Relaxed structures from a DFT study of the hcp Ru(0001) / Si-terminated fluorite CoSi2(111) junction

They can include metastable forms and reference structures, such as a clean host or a free molecule. Learned potentials proposed many of the starting structures, and made any amorphous part.

The stack (Co37Ru80Si74), relaxed in r2SCAN under constraints:
191
Lattice="11.0467 0 0 -5.5233 9.5667 0 0 0 35" pbc="T T F"
Ru 0 1.594 6.5
Ru 2.762 1.594 6.5
Ru 5.523 1.594 6.5
Ru 8.285 1.594 6.5
Ru -1.381 3.986 6.5
Ru 1.381 3.986 6.5
Ru 4.142 3.986 6.5
Ru 6.904 3.986 6.5
Ru -2.762 6.378 6.5
Ru 0 6.378 6.5
Ru 2.762 6.378 6.5
Ru 5.523 6.378 6.5
Ru -4.143 8.769 6.5
Ru -1.381 8.769 6.5
Ru 1.381 8.769 6.5
Ru 4.142 8.769 6.5
Ru 0 0 8.607
Ru 2.762 0 8.607
Ru 5.523 0 8.607
Ru 8.285 0 8.607
Ru -1.381 2.392 8.607
Ru 1.381 2.392 8.607
Ru 4.142 2.392 8.607
Ru 6.904 2.392 8.607
Ru -2.762 4.783 8.607
Ru 0 4.783 8.607
Ru 2.762 4.783 8.607
Ru 5.523 4.783 8.607
Ru -4.143 7.175 8.607
Ru -1.381 7.175 8.607
Ru 1.381 7.175 8.607
Ru 4.143 7.175 8.607
Ru 0.022 1.588 10.686
Ru 2.78 1.6 10.71
Ru 5.502 1.601 10.711
Ru 8.259 1.589 10.686
Ru -1.383 4.023 10.676
Ru 1.394 4.01 10.718
Ru 4.141 3.988 10.712
Ru 6.887 4.01 10.717
Ru -2.762 6.382 10.73
Ru -0.003 6.382 10.73
Ru 2.76 6.364 10.73
Ru 5.522 6.365 10.73
Ru 4.142 8.737 10.693
Ru -4.125 8.753 10.695
Ru -1.382 8.762 10.712
Ru 1.36 8.754 10.696
Ru -1.383 2.43 12.646
Ru 2.751 9.513 12.733
Ru 5.532 9.513 12.734
Ru 2.786 0.002 12.813
Ru 5.495 0.002 12.813
Ru 1.424 2.424 12.775
Ru 6.856 2.425 12.776
Ru -2.756 4.786 12.825
Ru -0.011 4.786 12.825
Ru 1.375 7.159 12.85
Ru 4.141 2.439 12.884
Ru 2.791 4.776 12.916
Ru 5.489 4.776 12.916
Ru 4.14 7.148 12.851
Ru -1.383 7.189 12.89
Ru 6.906 7.159 12.85
Ru -0.061 1.598 14.673
Ru 8.342 1.597 14.672
Ru -1.384 3.924 14.84
Ru 2.781 1.547 14.925
Ru 5.502 1.548 14.926
Ru -4.08 8.77 14.867
Ru 1.314 8.772 14.864
Ru 4.142 8.808 14.901
Ru 1.327 4.024 14.964
Ru 6.953 4.022 14.964
Ru -2.702 6.376 14.955
Ru -0.065 6.374 14.956
Ru 2.649 6.364 15.03
Ru 5.632 6.363 15.029
Ru -1.383 8.755 14.954
Ru 4.14 3.958 15.218
Si 0.14 0.172 16.594
Si 8.142 0.17 16.592
Si 1.164 2.283 16.564
Si 7.119 2.282 16.564
Si 4.142 7.18 16.624
Co 9.663 2.136 16.798
Si 4.141 1.812 16.928
Si -3.337 7.887 16.924
Si 0.575 7.885 16.921
Si 2.402 4.843 17
Si 5.882 4.843 17
Si -1.381 4.867 16.98
Co -1.381 7.02 17.456
Co 2.253 0.589 17.624
Co 6.029 0.586 17.623
Co 0.424 3.822 17.855
Co 7.859 3.821 17.855
Co 4.141 9.012 17.941
Co 4.142 3.776 17.992
Co 2.362 6.949 17.959
Co 5.921 6.949 17.96
Si -1.383 9.123 18.521
Si -3.22 5.919 18.625
Si 0.456 5.92 18.625
Si 2.302 2.721 18.737
Si 5.98 2.719 18.737
Si -1.382 2.797 18.832
Si 4.14 5.843 18.845
Si -4.869 9.005 18.827
Si 2.104 9.004 18.827
Si -1.381 6.987 19.976
Si 2.339 0.607 20.102
Si 5.944 0.606 20.103
Si 9.666 0.477 20.16
Si 0.46 3.777 20.183
Si 7.824 3.777 20.183
Si 4.141 3.761 20.263
Si 2.283 6.919 20.259
Si 6.001 6.919 20.26
Co -3.154 5.904 20.948
Co 0.392 5.904 20.947
Co -1.382 9.068 20.865
Co -1.382 2.631 20.988
Co 2.281 2.683 20.992
Co 6.002 2.683 20.991
Co -5.005 9.091 21.019
Co 2.243 9.091 21.019
Co 4.142 5.901 21.069
Si 4.142 1.62 21.836
Si -1.382 4.778 21.847
Si 2.261 4.823 21.83
Si 6.023 4.823 21.83
Si -3.181 8.007 21.848
Si 0.417 8.008 21.848
Si 4.142 8.047 21.837
Si 0.462 1.629 21.857
Si 7.821 1.63 21.857
Si -1.379 2.692 23.32
Si 2.303 2.692 23.32
Si 5.985 2.692 23.32
Si -3.22 5.881 23.32
Si 0.462 5.881 23.32
Si 4.144 5.881 23.32
Si -5.062 9.07 23.32
Si -1.379 9.07 23.32
Si 2.303 9.07 23.32
Co 0.462 1.629 24.135
Co 4.144 1.629 24.135
Co 7.826 1.629 24.135
Co -1.379 4.818 24.135
Co 2.303 4.818 24.135
Co 5.985 4.818 24.135
Co -3.22 8.007 24.135
Co 0.462 8.007 24.135
Co 4.144 8.007 24.135
Si 2.303 0.566 24.951
Si 5.985 0.566 24.951
Si 9.667 0.566 24.951
Si 0.462 3.755 24.951
Si 4.144 3.755 24.951
Si 7.826 3.755 24.951
Si -1.379 6.944 24.951
Si 2.303 6.944 24.951
Si 5.985 6.944 24.951
Si 0.462 1.629 26.442
Si 4.144 1.629 26.442
Si 7.826 1.629 26.442
Si -1.379 4.818 26.442
Si 2.303 4.818 26.442
Si 5.985 4.818 26.442
Si -3.22 8.007 26.442
Si 0.462 8.007 26.442
Si 4.144 8.007 26.442
Co 2.303 0.566 27.257
Co 5.985 0.566 27.257
Co 9.667 0.566 27.257
Co 0.462 3.755 27.257
Co 4.144 3.755 27.257
Co 7.826 3.755 27.257
Co -1.379 6.944 27.257
Co 2.303 6.944 27.257
Co 5.985 6.944 27.257
Si -1.379 2.692 28.073
Si 2.303 2.692 28.073
Si 5.985 2.692 28.073
Si -3.22 5.881 28.073
Si 0.462 5.881 28.073
Si 4.144 5.881 28.073
Si -5.062 9.07 28.073
Si -1.379 9.07 28.073
Si 2.303 9.07 28.073

The stack (Co36Ru80Si72), relaxed in r2SCAN under constraints:
188
Lattice="11.0467 0 0 -5.5233 9.5667 0 0 0 35" pbc="T T F"
Ru 0 1.594 6.5
Ru 2.762 1.594 6.5
Ru 5.523 1.594 6.5
Ru 8.285 1.594 6.5
Ru -1.381 3.986 6.5
Ru 1.381 3.986 6.5
Ru 4.142 3.986 6.5
Ru 6.904 3.986 6.5
Ru -2.762 6.378 6.5
Ru 0 6.378 6.5
Ru 2.762 6.378 6.5
Ru 5.523 6.378 6.5
Ru -4.143 8.769 6.5
Ru -1.381 8.769 6.5
Ru 1.381 8.769 6.5
Ru 4.142 8.769 6.5
Ru 0 0 8.607
Ru 2.762 0 8.607
Ru 5.523 0 8.607
Ru 8.285 0 8.607
Ru -1.381 2.392 8.607
Ru 1.381 2.392 8.607
Ru 4.142 2.392 8.607
Ru 6.904 2.392 8.607
Ru -2.762 4.783 8.607
Ru 0 4.783 8.607
Ru 2.762 4.783 8.607
Ru 5.523 4.783 8.607
Ru -4.143 7.175 8.607
Ru -1.381 7.175 8.607
Ru 1.381 7.175 8.607
Ru 4.143 7.175 8.607
Ru -0.014 1.621 10.7
Ru 2.77 1.621 10.692
Ru 5.538 1.604 10.743
Ru 8.273 1.599 10.735
Ru -1.376 3.99 10.725
Ru 1.375 4.012 10.715
Ru 4.138 3.996 10.721
Ru 6.9 3.975 10.734
Ru 5.504 6.349 10.702
Ru -2.746 6.354 10.7
Ru 0.019 6.361 10.715
Ru 2.739 6.365 10.715
Ru -4.138 8.772 10.675
Ru -1.355 8.766 10.691
Ru 1.387 8.763 10.721
Ru 4.108 8.769 10.702
Ru 2.788 0.017 12.711
Ru 11.03 0.003 12.708
Ru 6.897 7.16 12.706
Ru 5.539 0.011 12.834
Ru 1.379 2.43 12.771
Ru 4.158 2.401 12.835
Ru 8.271 4.766 12.848
Ru -1.348 7.158 12.768
Ru 4.118 7.162 12.78
Ru 8.269 0.019 12.861
Ru 6.909 2.396 12.908
Ru 9.644 2.391 12.851
Ru 0.008 4.789 12.919
Ru 2.738 4.776 12.913
Ru 5.529 4.762 12.859
Ru 1.362 7.161 12.912
Ru -4.125 8.777 14.665
Ru 0.098 1.526 14.789
Ru 2.684 1.551 14.795
Ru -2.77 6.496 14.784
Ru 5.522 6.486 14.813
Ru -1.456 8.726 14.793
Ru 4.236 8.716 14.814
Ru -1.368 3.999 14.942
Ru 4.109 4 14.943
Ru 1.375 8.737 14.944
Ru 6.903 4.084 15.048
Ru 2.783 6.389 14.95
Ru 8.367 1.548 15.052
Ru 5.452 1.555 15.107
Ru 1.384 3.918 15.078
Ru -0.057 6.417 15.07
Si 3.743 2.181 16.781
Si -0.757 2.347 16.766
Si 6.875 2.383 16.769
Si -2.498 5.36 16.769
Si 5.089 5.399 16.829
Si 1.407 5.604 16.833
Si 3.071 8.9 16.826
Si -0.392 9.333 16.783
Si -4.189 8.764 16.923
Co 1.425 1.476 17.265
Co -0.459 4.529 17.349
Co -2.173 7.688 17.261
Co 3.132 4.35 17.411
Co 1.185 7.725 17.413
Co 4.982 7.671 17.424
Co 8.624 1.344 17.818
Co 6.848 4.419 17.817
Si 3.199 0.264 18.315
Si 10.568 0.272 18.339
Si 3.147 6.61 18.317
Si 6.89 6.641 18.337
Si 1.29 3.456 18.418
Si 8.822 3.509 18.438
Si -0.518 6.583 18.414
Si 6.856 0.145 18.47
Si 4.926 3.486 18.469
Co 6.785 2.332 19.202
Si 1.333 1.336 19.781
Si -2.331 7.677 19.78
Si 4.986 7.672 19.79
Si -0.507 4.502 19.874
Si 3.152 4.495 19.865
Si 1.318 7.67 19.865
Si 8.777 1.248 20.038
Si 4.95 1.273 20.043
Si 6.842 4.601 20.036
Co 3.139 0.228 20.575
Co 10.62 0.206 20.645
Co 3.16 6.616 20.626
Co 6.859 6.717 20.645
Co 6.839 0.26 20.7
Co 1.315 3.433 20.667
Co 5.017 3.414 20.699
Co 8.668 3.421 20.69
Co -0.522 6.613 20.664
Si -0.496 2.355 21.535
Si 3.14 2.365 21.539
Si -2.36 5.584 21.535
Si 1.327 5.561 21.538
Si 5.007 5.593 21.517
Si -0.533 8.726 21.538
Si 3.197 8.729 21.516
Si 6.853 2.372 21.616
Si -4.16 8.769 21.576
Si 3.171 0.243 23.012
Si 6.853 0.243 23.012
Si 10.536 0.243 23.012
Si 1.33 3.432 23.012
Si 5.012 3.432 23.012
Si 8.694 3.432 23.012
Si -0.511 6.621 23.012
Si 3.171 6.621 23.012
Si 6.853 6.621 23.012
Co -0.511 2.369 23.827
Co 3.171 2.369 23.827
Co 6.853 2.369 23.827
Co -2.352 5.558 23.827
Co 1.33 5.558 23.827
Co 5.012 5.558 23.827
Co -4.193 8.747 23.827
Co -0.511 8.747 23.827
Co 3.171 8.747 23.827
Si 1.33 1.306 24.643
Si 5.012 1.306 24.643
Si 8.694 1.306 24.643
Si -0.511 4.495 24.643
Si 3.171 4.495 24.643
Si 6.853 4.495 24.643
Si -2.352 7.684 24.643
Si 1.33 7.684 24.643
Si 5.012 7.684 24.643
Si -0.511 2.369 26.134
Si 3.171 2.369 26.134
Si 6.853 2.369 26.134
Si -2.352 5.558 26.134
Si 1.33 5.558 26.134
Si 5.012 5.558 26.134
Si -4.193 8.747 26.134
Si -0.511 8.747 26.134
Si 3.171 8.747 26.134
Co 1.33 1.306 26.949
Co 5.012 1.306 26.949
Co 8.694 1.306 26.949
Co -0.511 4.495 26.949
Co 3.171 4.495 26.949
Co 6.853 4.495 26.949
Co -2.352 7.684 26.949
Co 1.33 7.684 26.949
Co 5.012 7.684 26.949
Si 3.171 0.243 27.765
Si 6.853 0.243 27.765
Si 10.536 0.243 27.765
Si 1.33 3.432 27.765
Si 5.012 3.432 27.765
Si 8.694 3.432 27.765
Si -0.511 6.621 27.765
Si 3.171 6.621 27.765
Si 6.853 6.621 27.765

The stack (Co36Ru78Si72), relaxed in r2SCAN under constraints:
186
Lattice="11.0467 0 0 -5.5233 9.5667 0 0 0 35" pbc="T T F"
Ru 0 1.594 6.5
Ru 2.762 1.594 6.5
Ru 5.523 1.594 6.5
Ru 8.285 1.594 6.5
Ru -1.381 3.986 6.5
Ru 1.381 3.986 6.5
Ru 4.142 3.986 6.5
Ru 6.904 3.986 6.5
Ru -2.762 6.378 6.5
Ru 0 6.378 6.5
Ru 2.762 6.378 6.5
Ru 5.523 6.378 6.5
Ru -4.143 8.769 6.5
Ru -1.381 8.769 6.5
Ru 1.381 8.769 6.5
Ru 4.142 8.769 6.5
Ru 0 0 8.607
Ru 2.762 0 8.607
Ru 5.523 0 8.607
Ru 8.285 0 8.607
Ru -1.381 2.392 8.607
Ru 1.381 2.392 8.607
Ru 4.142 2.392 8.607
Ru 6.904 2.392 8.607
Ru -2.762 4.783 8.607
Ru 0 4.783 8.607
Ru 2.762 4.783 8.607
Ru 5.523 4.783 8.607
Ru -4.143 7.175 8.607
Ru -1.381 7.175 8.607
Ru 1.381 7.175 8.607
Ru 4.143 7.175 8.607
Ru -0.001 1.581 10.723
Ru 2.764 1.593 10.693
Ru 5.523 1.594 10.713
Ru 8.283 1.593 10.692
Ru -1.37 3.993 10.71
Ru 1.367 3.994 10.711
Ru 4.142 3.987 10.695
Ru 6.901 3.984 10.693
Ru -2.773 6.385 10.724
Ru 0 6.363 10.711
Ru 2.773 6.385 10.725
Ru 5.522 6.39 10.726
Ru -4.154 8.764 10.726
Ru -1.381 8.772 10.694
Ru 1.38 8.77 10.694
Ru 4.153 8.762 10.727
Ru 5.522 0.036 12.802
Ru -1.375 2.437 12.773
Ru 1.374 2.439 12.771
Ru 4.172 2.374 12.8
Ru 6.872 2.373 12.799
Ru -2.72 4.767 12.774
Ru -0.004 4.783 12.813
Ru 2.713 4.771 12.775
Ru 5.519 4.814 12.798
Ru -1.342 7.149 12.771
Ru 1.343 7.143 12.776
Ru -2.789 9.552 12.799
Ru 2.786 9.55 12.799
Ru 4.159 7.185 12.866
Ru 6.887 7.183 12.864
Ru 5.522 9.551 12.866
Ru 2.828 1.6 14.814
Ru 8.218 1.599 14.814
Ru 4.16 3.927 14.814
Ru 6.871 3.926 14.812
Ru -1.345 8.827 14.815
Ru 1.339 8.817 14.817
Ru 0.007 1.915 14.879
Ru -2.494 6.236 14.878
Ru 2.505 6.233 14.882
Ru 5.521 6.306 14.973
Ru -4.081 8.802 14.966
Ru 4.08 8.801 14.969
Ru 5.525 1.596 15.304
Si -1.933 3.675 15.531
Si 1.959 3.639 15.683
Si -0.013 7.058 15.687
Ru 0.017 4.798 15.757
Si 0.003 0.419 16.693
Si -3.782 6.973 16.702
Si 3.789 6.975 16.703
Si 3.574 0.475 16.796
Si 7.477 0.478 16.79
Si 5.528 3.863 16.787
Co 3.624 2.704 17.206
Co 7.441 2.71 17.201
Co 0.003 8.97 17.207
Co -0.014 2.68 17.366
Co -1.832 5.83 17.364
Co 1.835 5.849 17.37
Co 5.524 5.885 17.626
Co -3.706 9.027 17.618
Co 3.708 9.028 17.618
Si 5.532 1.608 18.139
Si 1.798 1.649 18.259
Si 9.242 1.641 18.271
Si 0.001 4.789 18.263
Si 3.629 4.802 18.268
Si 7.417 4.802 18.271
Si -1.821 7.916 18.258
Si 1.825 7.926 18.268
Si 5.524 7.983 18.422
Si 3.674 2.669 19.634
Si 7.377 2.671 19.637
Si -0.001 9.032 19.634
Si 0 2.683 19.715
Si -1.825 5.841 19.714
Si 1.826 5.844 19.716
Si 5.523 5.836 19.859
Si -3.666 9.052 19.853
Si 3.667 9.052 19.854
Co 5.525 1.602 20.426
Co 1.857 1.64 20.549
Co -1.8 7.971 20.548
Co 9.191 1.639 20.554
Co 0.001 4.791 20.56
Co 3.657 4.757 20.553
Co 7.39 4.759 20.554
Co 1.8 7.974 20.552
Co 5.524 7.981 20.649
Si 3.703 0.549 21.372
Si 0.002 0.578 21.383
Si 7.344 0.551 21.375
Si -1.827 3.736 21.401
Si 1.828 3.734 21.401
Si 5.524 3.704 21.375
Si -3.647 6.898 21.383
Si 0.001 6.901 21.401
Si 3.649 6.898 21.383
Si 1.844 1.6 22.873
Si 5.526 1.6 22.873
Si 9.208 1.6 22.873
Si 0.003 4.789 22.873
Si 3.685 4.789 22.873
Si 7.367 4.789 22.873
Si -1.838 7.978 22.873
Si 1.844 7.978 22.873
Si 5.526 7.978 22.873
Co 0.003 0.537 23.689
Co 3.685 0.537 23.689
Co 7.367 0.537 23.689
Co -1.838 3.726 23.689
Co 1.844 3.726 23.689
Co 5.526 3.726 23.689
Co -3.68 6.915 23.689
Co 0.003 6.915 23.689
Co 3.685 6.915 23.689
Si 0.003 2.663 24.504
Si 3.685 2.663 24.504
Si 7.367 2.663 24.504
Si -1.838 5.852 24.504
Si 1.844 5.852 24.504
Si 5.526 5.852 24.504
Si -3.68 9.041 24.504
Si 0.003 9.041 24.504
Si 3.685 9.041 24.504
Si 0.003 0.537 25.995
Si 3.685 0.537 25.995
Si 7.367 0.537 25.995
Si -1.838 3.726 25.995
Si 1.844 3.726 25.995
Si 5.526 3.726 25.995
Si -3.68 6.915 25.995
Si 0.003 6.915 25.995
Si 3.685 6.915 25.995
Co 0.003 2.663 26.811
Co 3.685 2.663 26.811
Co 7.367 2.663 26.811
Co -1.838 5.852 26.811
Co 1.844 5.852 26.811
Co 5.526 5.852 26.811
Co -3.68 9.041 26.811
Co 0.003 9.041 26.811
Co 3.685 9.041 26.811
Si 1.844 1.6 27.627
Si 5.526 1.6 27.627
Si 9.208 1.6 27.627
Si 0.003 4.789 27.627
Si 3.685 4.789 27.627
Si 7.367 4.789 27.627
Si -1.838 7.978 27.627
Si 1.844 7.978 27.627
Si 5.526 7.978 27.627

The stack (Co36Ru79Si72), relaxed in r2SCAN under constraints:
187
Lattice="11.0467 0 0 -5.5233 9.5667 0 0 0 35" pbc="T T F"
Ru 0 1.594 6.5
Ru 2.762 1.594 6.5
Ru 5.523 1.594 6.5
Ru 8.285 1.594 6.5
Ru -1.381 3.986 6.5
Ru 1.381 3.986 6.5
Ru 4.142 3.986 6.5
Ru 6.904 3.986 6.5
Ru -2.762 6.378 6.5
Ru 0 6.378 6.5
Ru 2.762 6.378 6.5
Ru 5.523 6.378 6.5
Ru -4.143 8.769 6.5
Ru -1.381 8.769 6.5
Ru 1.381 8.769 6.5
Ru 4.142 8.769 6.5
Ru 0 0 8.607
Ru 2.762 0 8.607
Ru 5.523 0 8.607
Ru 8.285 0 8.607
Ru -1.381 2.392 8.607
Ru 1.381 2.392 8.607
Ru 4.142 2.392 8.607
Ru 6.904 2.392 8.607
Ru -2.762 4.783 8.607
Ru 0 4.783 8.607
Ru 2.762 4.783 8.607
Ru 5.523 4.783 8.607
Ru -4.143 7.175 8.607
Ru -1.381 7.175 8.607
Ru 1.381 7.175 8.607
Ru 4.143 7.175 8.607
Ru -0.028 1.583 10.705
Ru 2.759 1.584 10.679
Ru 5.552 1.579 10.7
Ru 8.285 1.576 10.73
Ru -1.394 3.994 10.739
Ru 1.361 4.008 10.694
Ru 4.158 4.011 10.69
Ru 6.915 3.996 10.735
Ru -2.765 6.365 10.748
Ru -0.007 6.372 10.71
Ru 2.761 6.402 10.71
Ru 5.525 6.375 10.707
Ru -4.157 8.747 10.713
Ru -1.371 8.744 10.713
Ru 1.396 8.783 10.698
Ru 4.127 8.785 10.697
Ru 1.372 2.392 12.709
Ru 4.154 2.389 12.691
Ru -2.761 9.539 12.743
Ru 6.91 2.411 12.846
Ru -0.021 4.782 12.844
Ru 2.757 4.823 12.753
Ru 5.536 4.785 12.835
Ru 1.381 7.209 12.815
Ru 4.141 7.219 12.811
Ru 0.031 9.538 12.816
Ru 5.492 9.545 12.826
Ru 9.654 2.404 12.863
Ru 8.28 4.778 12.923
Ru -1.373 7.146 12.871
Ru 6.887 7.149 12.875
Ru 2.761 9.53 12.927
Ru 2.769 1.626 14.699
Ru 0.114 1.551 14.82
Ru 5.426 1.551 14.798
Ru 1.474 3.923 14.784
Ru 4.044 3.911 14.772
Si 2.754 6.601 14.821
Ru -4.133 8.873 14.84
Ru -1.392 8.863 14.831
Ru 8.25 1.527 14.942
Ru -1.246 3.907 15.04
Ru 6.744 3.907 15.026
Ru 5.331 6.339 14.967
Ru 0.144 6.353 14.969
Ru -2.768 6.455 15.051
Ru 1.367 8.797 15.075
Ru 4.166 8.818 15.111
Si 8.255 4.671 16.658
Si 6.511 7.546 16.723
Si -1.046 7.573 16.745
Si 6.568 1.63 16.811
Si 9.9 1.673 16.77
Si 0.661 4.702 16.81
Si 4.787 4.7 16.816
Si 2.637 1.255 16.922
Co 0.676 0.272 17.281
Co 4.655 0.332 17.303
Co 2.723 3.509 17.261
Co 8.25 0.217 17.353
Co 1.039 6.879 17.437
Co 4.416 6.879 17.428
Co -1.063 3.66 17.774
Co 6.512 3.652 17.766
Co -2.794 6.637 17.786
Si 0.835 2.484 18.322
Si 4.588 2.497 18.328
Si 2.725 5.646 18.351
Si -2.817 8.826 18.354
Si 0.911 8.899 18.407
Si 4.485 8.87 18.449
Si 8.247 2.389 18.481
Si -0.826 5.79 18.49
Si 6.279 5.785 18.489
Si 2.714 3.539 19.748
Si 0.837 0.353 19.77
Si 4.57 0.368 19.773
Si 0.939 6.789 19.848
Si 8.233 0.351 19.861
Si 4.504 6.776 19.857
Si -0.961 3.574 20.009
Si 6.395 3.571 20.002
Si -2.804 6.755 20.02
Co 0.913 2.462 20.614
Co 4.518 2.474 20.621
Co 2.717 5.643 20.635
Co -2.817 8.938 20.622
Co 8.24 2.463 20.73
Co -0.91 5.726 20.734
Co 6.352 5.722 20.733
Co 0.868 8.895 20.67
Co 4.547 8.885 20.688
Si 6.361 1.437 21.531
Si 10.115 1.432 21.533
Si 0.906 4.585 21.523
Si 4.531 4.592 21.527
Si 8.242 4.634 21.522
Si 2.706 7.793 21.527
Si -0.978 7.868 21.524
Si 6.402 7.861 21.528
Si 2.718 1.445 21.551
Si 0.875 2.499 23.008
Si 4.558 2.499 23.008
Si 8.24 2.499 23.008
Si -0.966 5.688 23.008
Si 2.717 5.688 23.008
Si 6.399 5.688 23.008
Si -2.807 8.877 23.008
Si 0.875 8.877 23.008
Si 4.558 8.877 23.008
Co 2.717 1.436 23.823
Co 6.399 1.436 23.823
Co 10.081 1.436 23.823
Co 0.875 4.625 23.823
Co 4.558 4.625 23.823
Co 8.24 4.625 23.823
Co -0.966 7.814 23.823
Co 2.717 7.814 23.823
Co 6.399 7.814 23.823
Si 0.875 0.373 24.639
Si 4.558 0.373 24.639
Si 8.24 0.373 24.639
Si -0.966 3.562 24.639
Si 2.717 3.562 24.639
Si 6.399 3.562 24.639
Si -2.807 6.751 24.639
Si 0.875 6.751 24.639
Si 4.558 6.751 24.639
Si 2.717 1.436 26.13
Si 6.399 1.436 26.13
Si 10.081 1.436 26.13
Si 0.875 4.625 26.13
Si 4.558 4.625 26.13
Si 8.24 4.625 26.13
Si -0.966 7.814 26.13
Si 2.717 7.814 26.13
Si 6.399 7.814 26.13
Co 0.875 0.373 26.945
Co 4.558 0.373 26.945
Co 8.24 0.373 26.945
Co -0.966 3.562 26.945
Co 2.717 3.562 26.945
Co 6.399 3.562 26.945
Co -2.807 6.751 26.945
Co 0.875 6.751 26.945
Co 4.558 6.751 26.945
Si 0.875 2.499 27.761
Si 4.558 2.499 27.761
Si 8.24 2.499 27.761
Si -0.966 5.688 27.761
Si 2.717 5.688 27.761
Si 6.399 5.688 27.761
Si -2.807 8.877 27.761
Si 0.875 8.877 27.761
Si 4.558 8.877 27.761

One of the parted halves (Ru80), relaxed in r2SCAN with the first 32 atoms held:
80
Lattice="11.0467 0 0 -5.5233 9.5667 0 0 0 35" pbc="T T F"
Ru 0 1.594 6.5
Ru 2.762 1.594 6.5
Ru 5.523 1.594 6.5
Ru 8.285 1.594 6.5
Ru -1.381 3.986 6.5
Ru 1.381 3.986 6.5
Ru 4.142 3.986 6.5
Ru 6.904 3.986 6.5
Ru -2.762 6.378 6.5
Ru 0 6.378 6.5
Ru 2.762 6.378 6.5
Ru 5.523 6.378 6.5
Ru -4.143 8.769 6.5
Ru -1.381 8.769 6.5
Ru 1.381 8.769 6.5
Ru 4.142 8.769 6.5
Ru 0 0 8.607
Ru 2.762 0 8.607
Ru 5.523 0 8.607
Ru 8.285 0 8.607
Ru -1.381 2.392 8.607
Ru 1.381 2.392 8.607
Ru 4.142 2.392 8.607
Ru 6.904 2.392 8.607
Ru -2.762 4.783 8.607
Ru 0 4.783 8.607
Ru 2.762 4.783 8.607
Ru 5.523 4.783 8.607
Ru -4.143 7.175 8.607
Ru -1.381 7.175 8.607
Ru 1.381 7.175 8.607
Ru 4.143 7.175 8.607
Ru 0 1.594 10.715
Ru 2.761 1.594 10.716
Ru 5.524 1.594 10.715
Ru 8.285 1.594 10.715
Ru -1.381 3.986 10.715
Ru 1.381 3.986 10.715
Ru 4.143 3.986 10.715
Ru 6.904 3.986 10.715
Ru -2.762 6.377 10.716
Ru 0 6.377 10.715
Ru 2.762 6.377 10.716
Ru 5.523 6.377 10.715
Ru -4.143 8.769 10.716
Ru -1.381 8.769 10.715
Ru 1.381 8.769 10.715
Ru 4.143 8.769 10.715
Ru 0.001 0 12.842
Ru 2.763 0 12.842
Ru 5.524 0 12.842
Ru 8.286 0 12.842
Ru -1.38 2.391 12.841
Ru 1.381 2.391 12.842
Ru 4.143 2.391 12.841
Ru 6.905 2.392 12.841
Ru -2.761 4.783 12.842
Ru 0.001 4.783 12.842
Ru 2.762 4.783 12.842
Ru 5.524 4.783 12.842
Ru -4.142 7.175 12.842
Ru -1.38 7.175 12.841
Ru 1.381 7.174 12.842
Ru 4.143 7.175 12.841
Ru -0.001 1.59 14.86
Ru 2.765 1.591 14.86
Ru 5.522 1.59 14.86
Ru 8.287 1.591 14.86
Ru -1.379 3.988 14.858
Ru 1.381 3.991 14.859
Ru 4.144 3.988 14.858
Ru 6.905 3.991 14.859
Ru -2.762 6.375 14.86
Ru 0.001 6.372 14.86
Ru 2.76 6.375 14.861
Ru 5.525 6.374 14.86
Ru -4.141 8.771 14.858
Ru -1.381 8.775 14.859
Ru 1.384 8.772 14.858
Ru 4.143 8.773 14.859
